Relaxed structures from a DFT study of S substituting for Ni at the metastable form of the coincidence interface of NiAl(110) with N-terminated wurtzite AlN(000-1)

They can include metastable forms and reference structures, such as a clean host or a free molecule. Learned potentials proposed many of the starting structures, and made any amorphous part.

A slab (Al98N44Ni53S, net moment 6.4 μB), relaxed in r2SCAN with the first 38 atoms held:
196
Lattice="0 8.0993 0 -11.4542 0 0 0 0 35.63" pbc="T T F"
N -9.821 0.411 13.834
N -4.625 1.876 13.835
N -7.736 2.589 13.781
N -10.871 3.323 13.76
N -2.55 4.084 13.802
N -5.661 4.83 13.828
N -8.753 5.549 13.825
N -0.423 6.28 13.809
N -3.589 7.029 13.772
N -6.723 7.764 13.758
N -1.492 1.144 13.863
Al -2.197 5.852 14.303
Al -3.248 0.661 14.429
Al -6.376 1.395 14.372
Al -9.485 2.189 14.405
Al -10.5 5.042 14.375
Al -5.342 6.616 14.374
Al -1.157 2.929 14.454
Al -4.289 3.638 14.496
Al -7.391 4.315 14.469
Al -8.442 7.317 14.474
Al -0.1 8.026 14.504
Ni -9.312 3.598 16.742
Ni -6.408 7.71 16.663
Ni -3.569 7.716 16.778
Al -7.868 1.613 16.922
Al -4.984 1.639 16.898
Al -2.144 1.629 16.937
Ni -6.478 3.649 16.888
Ni -0.73 3.635 16.87
Ni -3.63 3.664 16.94
Ni -9.245 7.667 16.92
Al -10.753 1.602 16.951
Al -10.72 5.675 17.004
Al -7.865 5.667 16.959
Al -5.024 5.658 16.972
Al -2.141 5.668 17.018
Ni -0.677 7.699 16.954
N -6.367 1.449 6.546
N -4.283 3.671 6.541
N -10.532 5.139 6.516
N -0.119 8.079 6.5
N -3.243 0.728 6.624
N -9.49 2.199 6.63
N -1.164 2.924 6.631
N -7.407 4.399 6.619
N -2.197 5.879 6.639
N -5.324 6.611 6.553
N -8.447 7.353 6.625
Al -9.89 0.412 6.948
Al -1.444 1.11 6.947
Al -4.662 1.942 6.921
Al -5.611 4.864 6.919
Al -0.391 6.337 6.904
Al -6.647 7.802 6.928
Al -7.696 2.593 6.962
Al -10.859 3.44 6.965
Al -2.588 4.093 6.974
Al -8.841 5.565 6.952
Al -3.629 7.045 6.976
N -9.813 0.405 8.892
N -1.506 1.153 8.892
N -4.601 1.864 8.895
N -7.755 2.628 8.901
N -10.869 3.333 8.91
N -2.522 4.093 8.911
N -5.671 4.809 8.892
N -8.77 5.562 8.896
N -0.459 6.295 8.902
N -3.558 7.034 8.92
N -6.716 7.764 8.903
Al -3.238 0.702 9.441
Al -6.358 1.427 9.38
Al -9.488 2.158 9.433
Al -1.162 2.898 9.439
Al -4.287 3.633 9.395
Al -7.402 4.382 9.434
Al -10.53 5.114 9.389
Al -2.183 5.85 9.441
Al -5.333 6.575 9.38
Al -8.447 7.32 9.43
Al -0.121 8.058 9.394
N -6.363 1.452 11.326
N -9.49 2.177 11.346
N -4.291 3.659 11.337
N -10.521 5.129 11.338
N -5.331 6.599 11.326
N -8.465 7.338 11.348
N -0.123 8.087 11.344
N -3.239 0.723 11.365
N -1.17 2.917 11.353
N -7.407 4.394 11.354
N -2.197 5.866 11.37
Al -6.712 7.788 11.837
Al -9.833 0.425 11.902
Al -1.494 1.164 11.92
Al -4.625 1.907 11.886
Al -7.742 2.629 11.862
Al -10.872 3.365 11.854
Al -2.551 4.099 11.882
Al -5.661 4.844 11.888
Al -8.776 5.579 11.893
Al -0.437 6.321 11.871
Al -3.59 7.057 11.851
Ni -9.287 1.591 18.948
Ni -6.433 1.632 18.946
Al -10.717 3.634 18.891
Al -7.886 3.632 18.891
Al -5.026 3.646 18.932
Al -2.143 3.647 18.927
Al -10.717 7.69 18.939
Al -7.835 7.691 18.89
Al -5.02 7.704 18.854
Al -2.166 7.701 18.911
Ni -3.595 1.639 18.979
Ni -0.717 1.616 18.974
Ni -9.269 5.664 18.995
Ni -6.449 5.655 18.999
Ni -3.606 5.677 18.974
Ni -0.696 5.67 18.977
Ni -9.297 3.639 20.93
Ni -0.699 3.644 20.941
Ni -6.438 7.694 20.922
Ni -3.588 7.697 20.933
Al -10.729 1.618 20.961
Al -7.869 1.616 20.961
Al -5.015 1.62 20.969
Al -2.144 1.619 20.97
Ni -6.453 3.644 20.966
Ni -3.579 3.647 20.97
Al -10.725 5.667 20.985
Al -7.873 5.669 20.999
Al -5.014 5.671 20.985
Al -2.14 5.672 20.976
Ni -9.29 7.694 20.964
Ni -0.709 7.694 20.962
Ni -9.309 1.618 22.967
Ni -6.449 1.619 22.973
Ni -3.571 1.621 22.976
Ni -0.7 1.614 22.985
Al -10.722 3.647 22.993
Al -7.886 3.644 22.991
Al -5.019 3.644 22.987
Al -2.128 3.645 22.985
Ni -9.315 5.679 23.026
Ni -6.45 5.667 23.009
Ni -3.569 5.661 22.984
Ni -0.696 5.673 23.01
Al -10.722 7.693 23.002
Al -7.871 7.694 22.99
Al -5.016 7.692 22.976
Al -2.144 7.692 22.987
Al -10.718 1.617 25.008
Al -7.884 1.61 24.978
Al -5.015 1.622 24.973
Al -2.148 1.622 24.983
Ni -6.468 3.64 25.034
Ni -3.586 3.645 25
Ni -0.683 3.651 25.031
Al -7.883 5.667 25.016
Al -5.012 5.671 24.989
Al -2.146 5.675 24.997
Ni -6.459 7.689 25.035
Ni -3.597 7.701 25.019
Ni -0.679 7.689 25.032
Ni -9.29 3.641 25.065
Al -10.696 5.666 25.076
Ni -9.286 7.684 25.075
Ni -6.436 1.598 26.923
Ni -6.442 5.718 26.945
Ni -9.294 1.597 26.984
Ni -3.624 1.644 27
Ni -0.72 1.626 26.951
Al -5.054 3.667 27.027
Al -2.169 3.655 26.996
Ni -3.62 5.689 27.007
Ni -0.736 5.68 26.992
Al -2.15 7.714 26.986
Al -7.864 3.556 27.131
Al -10.672 3.655 27.124
Al -10.662 7.675 27.131
Al -5.06 7.717 27.067
Ni -9.148 5.646 27.156
Al -7.858 7.723 27.19
Ni -0.824 3.67 28.909
Ni -3.538 7.748 28.915
Ni -0.8 7.712 28.911
Al -10.848 1.635 28.965
Al -5.042 1.641 28.982
Ni -3.545 3.695 28.956
Ni -7.234 4.86 29.013
Al -10.795 5.666 29.003
Al -4.972 5.794 29.025
Al -2.168 1.647 29.14
Al -2.156 5.712 29.151
S -5.618 3.735 30.106

A slab (Al98N44Ni53S, net moment 6.8 μB), relaxed in r2SCAN with the first 38 atoms held:
196
Lattice="0 8.0993 0 -11.4542 0 0 0 0 35.63" pbc="T T F"
N -9.821 0.411 13.834
N -4.625 1.876 13.835
N -7.736 2.589 13.781
N -10.871 3.323 13.76
N -2.55 4.084 13.802
N -5.661 4.83 13.828
N -8.753 5.549 13.825
N -0.423 6.28 13.809
N -3.589 7.029 13.772
N -6.723 7.764 13.758
N -1.492 1.144 13.863
Al -2.197 5.852 14.303
Al -3.248 0.661 14.429
Al -6.376 1.395 14.372
Al -9.485 2.189 14.405
Al -10.5 5.042 14.375
Al -5.342 6.616 14.374
Al -1.157 2.929 14.454
Al -4.289 3.638 14.496
Al -7.391 4.315 14.469
Al -8.442 7.317 14.474
Al -0.1 8.026 14.504
Ni -9.312 3.598 16.742
Ni -6.408 7.71 16.663
Ni -3.569 7.716 16.778
Al -7.868 1.613 16.922
Al -4.984 1.639 16.898
Al -2.144 1.629 16.937
Ni -6.478 3.649 16.888
Ni -0.73 3.635 16.87
Ni -3.63 3.664 16.94
Ni -9.245 7.667 16.92
Al -10.753 1.602 16.951
Al -10.72 5.675 17.004
Al -7.865 5.667 16.959
Al -5.024 5.658 16.972
Al -2.141 5.668 17.018
Ni -0.677 7.699 16.954
N -6.367 1.45 6.545
N -4.283 3.671 6.541
N -10.532 5.139 6.515
N -0.119 8.079 6.5
N -3.243 0.728 6.624
N -9.49 2.199 6.629
N -1.164 2.924 6.631
N -7.407 4.399 6.619
N -2.197 5.879 6.639
N -5.324 6.611 6.552
N -8.446 7.353 6.626
Al -9.891 0.412 6.948
Al -1.443 1.11 6.947
Al -4.662 1.942 6.921
Al -5.61 4.864 6.919
Al -0.391 6.337 6.904
Al -6.646 7.803 6.928
Al -7.696 2.593 6.961
Al -10.859 3.439 6.965
Al -2.587 4.093 6.974
Al -8.842 5.564 6.952
Al -3.629 7.044 6.977
N -9.813 0.405 8.892
N -1.506 1.153 8.892
N -4.601 1.864 8.894
N -7.755 2.628 8.901
N -10.869 3.333 8.909
N -2.522 4.093 8.912
N -5.671 4.809 8.892
N -8.769 5.562 8.896
N -0.459 6.295 8.902
N -3.558 7.034 8.92
N -6.716 7.764 8.903
Al -3.238 0.702 9.441
Al -6.358 1.428 9.38
Al -9.488 2.158 9.433
Al -1.162 2.898 9.438
Al -4.287 3.632 9.395
Al -7.402 4.382 9.434
Al -10.53 5.114 9.389
Al -2.183 5.85 9.442
Al -5.333 6.575 9.38
Al -8.447 7.32 9.431
Al -0.121 8.058 9.394
N -6.363 1.452 11.326
N -9.49 2.177 11.346
N -4.291 3.659 11.337
N -10.521 5.129 11.338
N -5.331 6.599 11.325
N -8.465 7.338 11.348
N -0.123 8.087 11.344
N -3.239 0.724 11.366
N -1.17 2.917 11.352
N -7.407 4.394 11.354
N -2.197 5.866 11.37
Al -6.712 7.788 11.837
Al -9.833 0.425 11.903
Al -1.493 1.164 11.92
Al -4.625 1.907 11.886
Al -7.742 2.629 11.862
Al -10.872 3.365 11.854
Al -2.551 4.099 11.882
Al -5.661 4.844 11.889
Al -8.776 5.579 11.894
Al -0.437 6.321 11.871
Al -3.59 7.057 11.851
Al -10.716 3.632 18.893
Al -7.885 3.631 18.891
Al -5.026 3.645 18.929
Al -2.143 3.645 18.926
Al -10.717 7.69 18.941
Al -7.834 7.692 18.891
Al -5.021 7.704 18.853
Al -2.167 7.701 18.912
Ni -9.286 1.591 18.954
Ni -6.434 1.632 18.951
Ni -3.595 1.637 18.979
Ni -0.717 1.614 18.978
Ni -9.27 5.664 18.989
Ni -6.447 5.654 18.997
Ni -3.605 5.677 18.972
Ni -0.698 5.669 18.973
Ni -9.294 3.64 20.932
Ni -0.703 3.642 20.939
Ni -6.432 7.693 20.925
Ni -3.592 7.699 20.935
Al -10.726 1.617 20.97
Al -7.866 1.615 20.968
Al -5.016 1.618 20.972
Al -2.147 1.618 20.974
Ni -6.446 3.643 20.964
Ni -3.584 3.644 20.965
Al -10.729 5.666 20.977
Al -7.866 5.668 20.987
Al -5.008 5.672 20.982
Al -2.148 5.671 20.972
Ni -9.285 7.691 20.966
Ni -0.714 7.695 20.965
Ni -9.298 1.613 22.987
Ni -6.437 1.622 22.984
Ni -3.585 1.619 22.983
Ni -0.707 1.612 22.99
Al -10.72 3.642 22.986
Al -7.876 3.64 22.989
Al -5.019 3.642 22.996
Al -2.138 3.642 22.981
Ni -9.3 5.675 22.987
Ni -6.432 5.666 22.988
Ni -3.575 5.663 22.994
Ni -0.718 5.673 22.993
Al -10.722 7.694 22.994
Al -7.857 7.695 22.996
Al -5.018 7.693 22.995
Al -2.158 7.693 22.992
Al -10.703 1.619 25.009
Al -7.865 1.615 24.991
Al -5.025 1.618 25.007
Al -2.162 1.613 24.986
Ni -3.589 3.64 25.005
Ni -0.696 3.634 25.013
Al -10.738 5.666 24.986
Al -7.86 5.668 24.98
Al -5.005 5.667 25.002
Al -2.149 5.673 25.017
Ni -0.696 7.7 25.016
Ni -9.267 3.644 25.061
Ni -6.47 3.642 25.051
Ni -9.27 7.689 25.065
Ni -6.458 7.687 25.088
Ni -3.613 7.696 25.055
Ni -0.719 1.612 26.937
Ni -9.308 5.669 26.907
Ni -9.237 1.619 27.001
Ni -6.463 1.618 26.988
Ni -3.615 1.613 27.02
Al -5.02 3.636 27.035
Al -2.144 3.651 26.976
Ni -6.421 5.658 26.955
Ni -0.67 5.679 27.007
Al -2.145 7.69 27.004
Al -10.675 3.634 27.08
Ni -3.622 5.682 27.06
Al -10.676 7.706 27.081
Al -5.081 7.7 27.129
Al -7.853 3.651 27.237
Al -7.874 7.676 27.235
Ni -7.955 5.65 28.812
Al -10.807 1.63 28.945
Ni -0.774 3.655 28.88
Ni -3.548 7.688 28.93
Ni -0.748 7.69 28.901
Al -5.01 1.663 29.034
Ni -3.408 3.67 28.964
Al -10.622 5.659 29.004
Al -2.124 1.596 29.13
Al -5.148 5.611 29.051
Al -2.106 5.703 29.133
S -5.186 3.597 30.334

A slab (Al98N44Ni53S, net moment 6.5 μB), relaxed in r2SCAN with the first 38 atoms held:
196
Lattice="0 8.0993 0 -11.4542 0 0 0 0 35.63" pbc="T T F"
N -9.821 0.411 13.834
N -4.625 1.876 13.835
N -7.736 2.589 13.781
N -10.871 3.323 13.76
N -2.55 4.084 13.802
N -5.661 4.83 13.828
N -8.753 5.549 13.825
N -0.423 6.28 13.809
N -3.589 7.029 13.772
N -6.723 7.764 13.758
N -1.492 1.144 13.863
Al -2.197 5.852 14.303
Al -3.248 0.661 14.429
Al -6.376 1.395 14.372
Al -9.485 2.189 14.405
Al -10.5 5.042 14.375
Al -5.342 6.616 14.374
Al -1.157 2.929 14.454
Al -4.289 3.638 14.496
Al -7.391 4.315 14.469
Al -8.442 7.317 14.474
Al -0.1 8.026 14.504
Ni -9.312 3.598 16.742
Ni -6.408 7.71 16.663
Ni -3.569 7.716 16.778
Al -7.868 1.613 16.922
Al -4.984 1.639 16.898
Al -2.144 1.629 16.937
Ni -6.478 3.649 16.888
Ni -0.73 3.635 16.87
Ni -3.63 3.664 16.94
Ni -9.245 7.667 16.92
Al -10.753 1.602 16.951
Al -10.72 5.675 17.004
Al -7.865 5.667 16.959
Al -5.024 5.658 16.972
Al -2.141 5.668 17.018
Ni -0.677 7.699 16.954
N -6.367 1.45 6.546
N -4.283 3.671 6.541
N -10.532 5.139 6.515
N -0.119 8.079 6.5
N -3.243 0.728 6.624
N -9.49 2.199 6.629
N -1.165 2.924 6.631
N -7.407 4.399 6.619
N -2.197 5.879 6.639
N -5.324 6.611 6.552
N -8.447 7.353 6.626
Al -9.89 0.412 6.948
Al -1.443 1.11 6.947
Al -4.662 1.942 6.921
Al -5.611 4.864 6.919
Al -0.391 6.337 6.904
Al -6.646 7.802 6.928
Al -7.696 2.593 6.962
Al -10.859 3.439 6.965
Al -2.588 4.093 6.974
Al -8.841 5.564 6.952
Al -3.629 7.045 6.976
N -9.813 0.405 8.892
N -1.506 1.153 8.892
N -4.601 1.864 8.894
N -7.755 2.628 8.901
N -10.869 3.333 8.91
N -2.522 4.093 8.911
N -5.671 4.809 8.892
N -8.77 5.562 8.896
N -0.459 6.295 8.902
N -3.558 7.034 8.92
N -6.716 7.764 8.903
Al -3.238 0.702 9.441
Al -6.358 1.428 9.38
Al -9.488 2.158 9.433
Al -1.162 2.898 9.439
Al -4.287 3.633 9.395
Al -7.402 4.382 9.434
Al -10.53 5.114 9.389
Al -2.183 5.85 9.442
Al -5.333 6.575 9.38
Al -8.447 7.32 9.43
Al -0.121 8.058 9.394
N -6.363 1.452 11.326
N -9.49 2.177 11.346
N -4.291 3.659 11.337
N -10.521 5.129 11.338
N -5.331 6.599 11.326
N -8.465 7.338 11.348
N -0.123 8.087 11.344
N -3.239 0.724 11.365
N -1.17 2.917 11.353
N -7.407 4.394 11.354
N -2.197 5.866 11.37
Al -6.712 7.788 11.837
Al -9.833 0.425 11.902
Al -1.494 1.164 11.92
Al -4.625 1.907 11.886
Al -7.742 2.629 11.862
Al -10.872 3.365 11.854
Al -2.551 4.099 11.882
Al -5.661 4.844 11.888
Al -8.776 5.579 11.893
Al -0.437 6.321 11.871
Al -3.59 7.057 11.851
Ni -6.431 1.633 18.947
Al -10.717 3.633 18.893
Al -7.885 3.632 18.891
Al -5.024 3.645 18.931
Al -2.145 3.646 18.926
Al -10.716 7.69 18.94
Al -7.832 7.691 18.891
Al -5.021 7.703 18.853
Al -2.17 7.7 18.91
Ni -9.285 1.591 18.951
Ni -3.597 1.637 18.975
Ni -0.72 1.614 18.977
Ni -9.267 5.665 18.992
Ni -6.446 5.653 19.001
Ni -3.608 5.676 18.972
Ni -0.699 5.671 18.974
Ni -9.294 3.638 20.928
Ni -0.707 3.643 20.937
Ni -6.428 7.694 20.929
Ni -3.597 7.696 20.933
Al -10.728 1.617 20.965
Al -7.862 1.615 20.962
Al -5.011 1.618 20.971
Al -2.153 1.618 20.97
Ni -6.442 3.642 20.964
Ni -3.584 3.646 20.975
Al -10.727 5.665 20.98
Al -7.862 5.667 20.996
Al -5.01 5.671 20.989
Al -2.152 5.671 20.973
Ni -9.28 7.691 20.963
Ni -0.72 7.693 20.959
Ni -9.293 1.61 22.973
Ni -6.432 1.632 22.974
Ni -3.583 1.62 22.994
Ni -0.719 1.602 22.979
Al -10.732 3.643 22.982
Al -7.882 3.641 22.98
Al -5.005 3.643 23.003
Al -2.132 3.643 22.982
Ni -9.295 5.677 23.004
Ni -6.428 5.654 23.017
Ni -3.583 5.663 23.009
Ni -0.719 5.678 22.986
Al -10.725 7.69 22.978
Al -7.849 7.692 22.994
Al -5.022 7.691 22.999
Al -2.161 7.691 22.987
Al -10.732 1.621 24.964
Al -7.858 1.606 24.987
Al -5.025 1.614 25.014
Al -2.138 1.616 24.998
Ni -9.296 3.637 25.039
Ni -6.468 3.638 25.012
Ni -3.542 3.647 25.022
Ni -0.714 3.64 25.032
Al -10.733 5.665 24.986
Al -7.861 5.665 25.014
Al -2.137 5.676 25.009
Ni -9.283 7.688 25.027
Ni -3.611 7.691 25.03
Ni -0.684 7.698 25.021
Al -5.037 5.668 25.053
Ni -6.46 7.684 25.094
Ni -9.333 1.592 26.91
Ni -9.318 5.698 26.945
Ni -6.469 1.61 27.019
Ni -3.567 1.62 26.971
Ni -0.652 1.619 27.002
Al -4.993 3.649 26.958
Ni -3.56 5.673 26.996
Ni -0.664 5.707 27.011
Al -2.141 7.708 26.987
Al -7.894 3.555 27.096
Al -10.713 3.663 27.067
Al -2.069 3.653 27.125
Ni -6.569 5.643 27.128
Al -10.678 7.705 27.068
Al -5.077 7.677 27.128
Al -7.896 7.706 27.188
Ni -6.228 3.642 28.875
Ni -3.605 3.657 28.91
Ni -3.521 7.701 28.909
Ni -0.762 7.738 28.942
Al -10.693 1.633 28.977
Al -4.958 1.609 29.042
Ni -8.317 4.908 28.972
Al -10.74 5.783 29.021
Al -2.172 1.639 29.082
Al -5.004 5.687 29.069
Al -2.176 5.688 29.083
S -9.964 3.794 29.947

A slab (Al98N44Ni54, net moment 6.8 μB), relaxed in r2SCAN with the first 38 atoms held:
196
Lattice="0 8.0993 0 -11.4542 0 0 0 0 35.63" pbc="T T F"
N -9.821 0.411 13.834
N -4.625 1.876 13.835
N -7.736 2.589 13.781
N -10.871 3.323 13.76
N -2.55 4.084 13.802
N -5.661 4.83 13.828
N -8.753 5.549 13.825
N -0.423 6.28 13.809
N -3.589 7.029 13.772
N -6.723 7.764 13.758
N -1.492 1.144 13.863
Al -2.197 5.852 14.303
Al -3.248 0.661 14.429
Al -6.376 1.395 14.372
Al -9.485 2.189 14.405
Al -10.5 5.042 14.375
Al -5.342 6.616 14.374
Al -1.157 2.929 14.454
Al -4.289 3.638 14.496
Al -7.391 4.315 14.469
Al -8.442 7.317 14.474
Al -0.1 8.026 14.504
Ni -9.312 3.598 16.742
Ni -6.408 7.71 16.663
Ni -3.569 7.716 16.778
Al -7.868 1.613 16.922
Al -4.984 1.639 16.898
Al -2.144 1.629 16.937
Ni -6.478 3.649 16.888
Ni -0.73 3.635 16.87
Ni -3.63 3.664 16.94
Ni -9.245 7.667 16.92
Al -10.753 1.602 16.951
Al -10.72 5.675 17.004
Al -7.865 5.667 16.959
Al -5.024 5.658 16.972
Al -2.141 5.668 17.018
Ni -0.677 7.699 16.954
N -6.367 1.45 6.546
N -4.283 3.671 6.541
N -10.532 5.139 6.515
N -0.119 8.079 6.5
N -3.243 0.728 6.624
N -9.49 2.199 6.629
N -1.165 2.924 6.631
N -7.407 4.399 6.618
N -2.197 5.879 6.639
N -5.324 6.611 6.552
N -8.446 7.353 6.626
Al -9.89 0.412 6.948
Al -1.443 1.11 6.947
Al -4.662 1.942 6.921
Al -5.611 4.864 6.919
Al -0.391 6.337 6.904
Al -6.646 7.802 6.928
Al -7.696 2.593 6.962
Al -10.859 3.439 6.965
Al -2.588 4.093 6.974
Al -8.842 5.564 6.952
Al -3.629 7.045 6.976
N -9.813 0.405 8.892
N -1.506 1.153 8.892
N -4.601 1.864 8.894
N -7.754 2.628 8.901
N -10.869 3.333 8.91
N -2.522 4.093 8.911
N -5.671 4.809 8.892
N -8.77 5.562 8.895
N -0.459 6.295 8.902
N -3.558 7.034 8.92
N -6.716 7.764 8.903
Al -3.238 0.702 9.441
Al -6.358 1.428 9.38
Al -9.488 2.158 9.433
Al -1.162 2.898 9.439
Al -4.287 3.633 9.395
Al -7.402 4.382 9.434
Al -10.53 5.114 9.389
Al -2.183 5.85 9.442
Al -5.333 6.575 9.38
Al -8.447 7.32 9.43
Al -0.121 8.058 9.394
N -6.363 1.452 11.326
N -9.49 2.177 11.346
N -4.291 3.659 11.337
N -10.521 5.129 11.338
N -5.331 6.599 11.326
N -8.465 7.338 11.348
N -0.123 8.087 11.344
N -3.239 0.723 11.365
N -1.17 2.917 11.353
N -7.407 4.394 11.354
N -2.197 5.866 11.37
Al -6.712 7.788 11.837
Al -9.833 0.425 11.903
Al -1.493 1.164 11.92
Al -4.625 1.907 11.886
Al -7.742 2.629 11.862
Al -10.872 3.365 11.855
Al -2.551 4.099 11.882
Al -5.661 4.844 11.888
Al -8.776 5.579 11.894
Al -0.437 6.321 11.871
Al -3.59 7.057 11.851
Al -10.72 3.634 18.892
Al -7.886 3.634 18.89
Al -5.023 3.646 18.932
Al -2.144 3.647 18.927
Al -10.715 7.692 18.94
Al -7.835 7.695 18.893
Al -5.023 7.706 18.853
Al -2.168 7.703 18.911
Ni -9.287 1.595 18.956
Ni -6.434 1.636 18.954
Ni -3.596 1.638 18.98
Ni -0.718 1.614 18.979
Ni -9.27 5.666 18.99
Ni -6.447 5.655 18.996
Ni -3.606 5.679 18.969
Ni -0.699 5.673 18.971
Ni -9.301 3.644 20.926
Ni -0.707 3.646 20.941
Ni -6.433 7.697 20.931
Ni -3.594 7.704 20.93
Al -10.728 1.621 20.971
Al -7.868 1.619 20.971
Al -5.016 1.623 20.976
Al -2.148 1.624 20.976
Ni -6.445 3.646 20.962
Ni -3.578 3.648 20.975
Al -10.734 5.67 20.976
Al -7.868 5.672 20.986
Al -5.007 5.676 20.98
Al -2.147 5.676 20.971
Ni -9.287 7.694 20.972
Ni -0.715 7.701 20.959
Ni -9.304 1.627 22.992
Ni -6.443 1.639 22.993
Ni -3.582 1.627 22.993
Ni -0.704 1.609 22.994
Al -10.742 3.649 22.99
Al -7.886 3.647 22.976
Al -5.003 3.65 22.994
Al -2.128 3.65 22.991
Ni -9.311 5.675 22.982
Ni -6.435 5.66 22.983
Ni -3.57 5.673 22.993
Ni -0.716 5.693 22.997
Al -10.719 7.701 22.996
Al -7.86 7.704 23.001
Al -5.025 7.701 22.99
Al -2.156 7.7 22.983
Al -10.714 1.63 25.023
Al -7.876 1.628 25.013
Al -5.03 1.626 25.013
Al -2.143 1.621 24.991
Ni -3.547 3.648 25.028
Ni -9.304 3.659 25.025
Ni -6.462 3.658 25.003
Al -10.74 5.678 25.001
Al -7.871 5.684 24.969
Al -5.008 5.68 24.994
Al -2.14 5.678 25.021
Ni -3.606 7.705 25.017
Ni -0.692 7.706 25.016
Ni -0.715 3.645 25.062
Ni -9.275 7.707 25.07
Ni -6.465 7.71 25.085
Ni -9.296 5.67 26.933
Ni -6.452 5.675 26.946
Ni -9.271 1.644 27.035
Ni -6.477 1.629 27.028
Ni -3.569 1.622 26.971
Ni -0.723 1.58 26.985
Al -5.008 3.643 26.973
Ni -3.602 5.672 27.009
Ni -0.677 5.715 27.038
Al -2.158 7.687 26.991
Al -10.771 3.649 27.085
Al -7.865 3.654 27.064
Al -2.101 3.652 27.132
Al -10.681 7.71 27.081
Al -5.064 7.703 27.107
Al -7.88 7.685 27.216
Ni -9.339 3.589 28.911
Ni -6.319 3.611 28.893
Ni -3.65 3.664 28.923
Ni -7.868 5.526 28.867
Ni -3.544 7.677 28.914
Ni -0.766 7.682 28.928
Al -10.743 1.593 29.022
Al -4.981 1.598 29.046
Al -10.535 5.749 29.042
Al -2.191 1.609 29.087
Al -5.124 5.7 29.065
Al -2.182 5.664 29.081
